Relaxed surfaces of Hf6Fe5Cu (Immm)

Miller indices refer to the conventional cell with roughly a = 4.5 Å, b = 6.3 Å, c = 13.4 Å. A slab's termination, or an adsorbate's site, needn't be the most stable one. Unless it was free, the lattice is the bulk crystal's, which may come from another functional.

A (100) slab (6 Cu, 30 Fe and 36 Hf atoms), relaxed in r2SCAN:
72
Lattice="6.2471 0 0 0 13.4397 0 0 0 26.2028" pbc="T T F"
Hf 1.548 2.346 7.512
Hf 4.699 2.346 7.512
Hf 1.594 6.72 7.453
Hf 4.653 6.72 7.453
Hf 1.548 11.094 7.512
Hf 4.699 11.094 7.512
Fe 0 0 7.551
Cu 3.124 0 7.569
Fe 0 4.529 7.707
Fe 3.124 4.491 7.662
Fe 0 8.911 7.707
Fe 3.124 8.949 7.662
Hf 1.541 0 9.708
Hf 4.706 0 9.708
Fe 0 2.225 9.693
Fe 3.124 2.231 9.685
Cu 0 6.72 9.662
Fe 3.124 6.72 9.722
Fe 0 11.214 9.693
Fe 3.124 11.209 9.685
Hf 1.571 4.475 9.771
Hf 4.676 4.475 9.771
Hf 1.571 8.965 9.771
Hf 4.676 8.965 9.771
Fe 0 0 11.963
Cu 3.124 0 11.96
Hf 1.55 2.267 11.974
Hf 4.697 2.267 11.974
Fe 0 4.481 12.023
Fe 3.124 4.484 12.019
Hf 1.588 6.72 11.995
Hf 4.659 6.72 11.995
Fe 0 8.959 12.023
Fe 3.124 8.956 12.019
Hf 1.55 11.172 11.974
Hf 4.697 11.172 11.974
Hf 1.536 0 14.208
Hf 4.711 0 14.208
Fe 0 2.236 14.184
Fe 3.124 2.239 14.18
Hf 1.573 4.452 14.23
Hf 4.674 4.452 14.23
Cu 0 6.72 14.243
Fe 3.124 6.72 14.24
Hf 1.573 8.987 14.23
Hf 4.674 8.987 14.23
Fe 0 11.204 14.184
Fe 3.124 11.201 14.18
Hf 1.552 2.245 16.432
Hf 4.695 2.245 16.432
Hf 1.552 11.195 16.432
Hf 4.695 11.195 16.432
Fe 0 0 16.48
Cu 3.124 0 16.541
Fe 0 4.49 16.518
Fe 3.124 4.494 16.51
Hf 1.583 6.72 16.495
Hf 4.665 6.72 16.495
Fe 3.124 8.945 16.51
Fe 0 8.95 16.518
Fe 0 2.229 18.539
Fe 3.124 2.191 18.497
Fe 0 11.21 18.539
Fe 3.124 11.249 18.497
Cu 0 6.72 18.634
Hf 1.529 0 18.75
Hf 4.718 0 18.75
Hf 1.575 4.373 18.691
Hf 4.672 4.373 18.691
Fe 3.124 6.72 18.652
Hf 1.575 9.066 18.691
Hf 4.672 9.066 18.691

A (001) slab (2 Cu, 10 Fe and 12 Hf atoms, net moment 0.4 μB), relaxed in r2SCAN with the first 8 atoms held:
24
Lattice="4.4811 0 0 0 6.2471 0 0 0 26.203" pbc="T T F"
Fe 2.241 0 11.978
Hf 0 1.573 11.953
Fe 2.241 3.124 11.983
Hf 0 4.674 11.953
Cu 0 0 14.22
Hf 2.241 1.59 14.22
Fe 0 3.124 14.22
Hf 2.241 4.657 14.22
Hf 0 1.502 7.514
Hf 0 4.745 7.514
Cu 2.241 3.124 7.617
Fe 2.241 0 7.674
Fe 0 0 9.694
Fe 0 3.124 9.652
Hf 2.241 1.546 9.773
Hf 2.241 4.702 9.773
Fe 2.241 0 16.497
Hf 0 1.57 16.479
Fe 2.241 3.124 16.492
Hf 0 4.677 16.479
Fe 0 0 18.591
Fe 0 3.124 18.604
Hf 2.241 1.559 18.682
Hf 2.241 4.689 18.682

A (101) slab (6 Cu, 30 Fe and 36 Hf atoms), relaxed in r2SCAN:
72
Lattice="6.2471 0 0 0 14.1671 0 0 0 27.7531" pbc="T T F"
Fe 0 0.459 7.537
Cu 3.124 0.574 7.548
Hf 1.544 2.826 8.295
Hf 4.703 2.826 8.295
Hf 1.561 10.124 8.324
Hf 4.686 10.124 8.324
Fe 0 4.837 9.023
Fe 3.124 4.855 9.001
Fe 0 12.053 9.046
Fe 3.124 11.965 9.061
Hf 1.597 7.055 9.528
Hf 4.65 7.055 9.528
Hf 1.55 14.13 9.616
Hf 4.697 14.13 9.616
Fe 0 9.19 10.242
Fe 3.124 9.188 10.234
Fe 0 2.098 10.329
Fe 3.124 2.123 10.339
Hf 1.568 4.23 11.049
Hf 4.679 4.23 11.049
Hf 1.553 11.32 11.101
Hf 4.694 11.32 11.101
Cu 0 6.458 11.645
Fe 3.124 6.422 11.664
Fe 0 13.472 11.796
Cu 3.124 13.502 11.801
Hf 1.578 8.521 12.444
Hf 4.669 8.521 12.444
Hf 1.545 1.438 12.477
Hf 4.702 1.438 12.477
Fe 0 3.536 13.192
Fe 3.124 3.542 13.177
Fe 0 10.615 13.214
Fe 3.124 10.61 13.215
Hf 1.589 5.67 13.838
Hf 4.658 5.67 13.838
Hf 1.535 12.746 13.917
Hf 4.712 12.746 13.917
Fe 0 7.805 14.539
Fe 3.124 7.8 14.54
Fe 0 0.706 14.577
Fe 3.124 0.713 14.563
Hf 1.579 2.81 15.278
Hf 4.668 2.81 15.278
Hf 1.545 9.894 15.311
Hf 4.702 9.894 15.311
Cu 0 4.914 15.953
Fe 3.124 4.943 15.959
Fe 0 11.994 16.091
Cu 3.124 11.957 16.11
Hf 1.556 0.018 16.706
Hf 4.691 0.018 16.706
Hf 1.571 7.095 16.654
Hf 4.676 7.095 16.654
Fe 0 2.125 17.416
Fe 3.124 2.15 17.425
Fe 0 9.228 17.52
Fe 3.124 9.225 17.513
Hf 1.573 4.286 18.138
Hf 4.674 4.286 18.138
Hf 1.527 11.36 18.226
Hf 4.72 11.36 18.226
Fe 3.124 6.362 18.709
Fe 0 6.451 18.693
Fe 3.124 13.579 18.731
Fe 0 13.561 18.755
Hf 1.562 8.291 19.431
Hf 4.685 8.291 19.431
Hf 1.579 1.423 19.459
Hf 4.668 1.423 19.459
Cu 0 3.676 20.207
Fe 3.124 3.791 20.217

A (011) slab (4 Cu, 20 Fe and 24 Hf atoms), relaxed in r2SCAN:
48
Lattice="4.4811 0 0 0 14.8207 0 0 0 26.33" pbc="T T F"
Cu 2.241 13.342 7.606
Hf 2.241 1.38 8.075
Hf 0 8.841 8.107
Fe 0 11.517 8.446
Fe 2.241 4.011 8.454
Hf 2.241 6.711 8.958
Hf 0 14.158 8.96
Fe 0 1.976 9.411
Fe 2.241 9.36 9.41
Hf 0 4.69 9.785
Hf 2.241 12.075 9.86
Fe 0 7.443 10.235
Fe 2.241 0.046 10.297
Hf 2.241 2.734 10.808
Hf 0 10.124 10.804
Fe 2.241 5.406 11.234
Fe 0 12.803 11.255
Hf 0 0.649 11.734
Hf 2.241 8.038 11.713
Fe 0 3.367 12.225
Fe 2.241 10.758 12.231
Hf 0 5.986 12.66
Hf 2.241 13.411 12.684
Cu 2.241 1.324 13.154
Cu 0 8.719 13.176
Hf 0 11.453 13.647
Hf 2.241 4.058 13.67
Fe 2.241 6.677 14.105
Fe 0 14.106 14.099
Hf 0 2.005 14.617
Hf 2.241 9.394 14.596
Fe 0 4.637 15.096
Fe 2.241 12.061 15.076
Hf 0 7.309 15.522
Hf 2.241 14.74 15.526
Fe 0 9.998 16.033
Fe 2.241 2.601 16.095
Hf 2.241 5.353 16.545
Hf 0 12.789 16.47
Fe 0 0.684 16.919
Fe 2.241 8.067 16.919
Hf 0 3.332 17.371
Hf 2.241 10.707 17.37
Fe 0 6.033 17.875
Fe 2.241 13.347 17.884
Hf 2.241 1.202 18.223
Hf 0 8.663 18.255
Cu 0 11.522 18.724
